Relaxed point defects in In2As6Sr9Te3 (Aem2)

Each is one defect in a periodic cell, named by the atoms that it adds and removes. Nearby atoms may have rearranged, and its site needn't be the most stable one. Unless it was free, the lattice is the bulk crystal's, which may come from another functional.

One Te vacancy (As24In8Sr36Te11, net moment 0.9 μB), relaxed in r2SCAN+rVV10:
79
Lattice="0 9.9071 -3.3434 0 9.9071 -16.717 -19.4852 0 0" pbc="T T T"
Sr -17.97 18.387 -18.799
As -1.608 18.077 -18.588
As -14.666 18.061 -18.254
As -17.689 14.864 -18.184
Sr -11.479 18.157 -18.233
Te -8.108 18.164 -18.244
Sr -4.831 18.477 -18.019
Sr -1.322 14.859 -17.909
In -16.249 13.121 -16.716
In -16.249 16.605 -16.716
Sr -1.512 11.331 -15.459
Sr -5.04 14.862 -15.526
Sr -11.57 14.858 -15.29
As -17.87 11.644 -15.241
As -14.79 14.862 -15.249
Te -8.274 14.864 -15.123
Te -11.391 11.594 -14.859
Sr -8.005 11.579 -14.897
As -4.816 11.667 -14.909
As -1.786 14.867 -14.833
Sr -14.663 11.249 -14.67
Sr -18.153 14.862 -14.563
In -3.224 13.119 -13.379
Sr -14.407 14.858 -12.166
Sr -1.509 8.483 -12.116
Sr -17.974 11.341 -12.111
As -17.864 8.179 -11.896
As -1.61 11.646 -11.897
Sr -7.877 14.86 -11.855
As -4.688 14.862 -11.924
Sr -8.004 8.24 -11.555
As -4.818 8.155 -11.571
Te -8.133 11.585 -11.56
As -14.628 11.683 -11.565
Te -11.389 8.217 -11.52
Sr -11.475 11.522 -11.531
Sr -14.662 8.569 -11.328
Sr -4.833 11.25 -11.336
In -3.228 6.702 -10.035
In -16.24 13.115 -10.031
Sr -17.974 8.471 -8.766
Sr -1.511 11.332 -8.769
As -1.609 8.17 -8.554
As -17.855 11.634 -8.559
As -17.673 4.952 -8.152
As -14.629 8.126 -8.226
Te -8.129 8.227 -8.22
Sr -11.472 8.275 -8.184
Te -11.381 11.566 -8.22
Sr -7.999 11.573 -8.202
As -4.812 11.66 -8.232
Sr -4.831 8.567 -7.987
Sr -14.653 11.236 -7.982
Sr -1.316 4.956 -7.882
In -16.24 6.695 -6.687
Sr -5.025 4.953 -5.488
Sr -1.512 8.48 -5.425
As -14.735 4.951 -5.281
Te -8.255 4.951 -5.169
As -17.861 8.168 -5.218
Sr -11.524 4.957 -5.102
Sr -8 8.238 -4.858
As -4.809 8.15 -4.885
Te -11.383 8.253 -4.875
As -1.785 4.949 -4.802
Sr -14.655 8.576 -4.636
Sr -18.164 4.952 -4.546
In -3.231 3.206 -3.342
In -3.228 6.695 -3.341
Sr -14.479 4.956 -2.177
Sr -17.969 1.428 -2.08
As -1.608 1.735 -1.871
As -4.706 4.951 -1.904
Te -11.264 4.958 -1.804
Sr -7.955 4.955 -1.821
Sr -11.476 1.669 -1.511
Te -8.105 1.653 -1.53
As -14.666 1.76 -1.541
Sr -4.831 1.338 -1.297
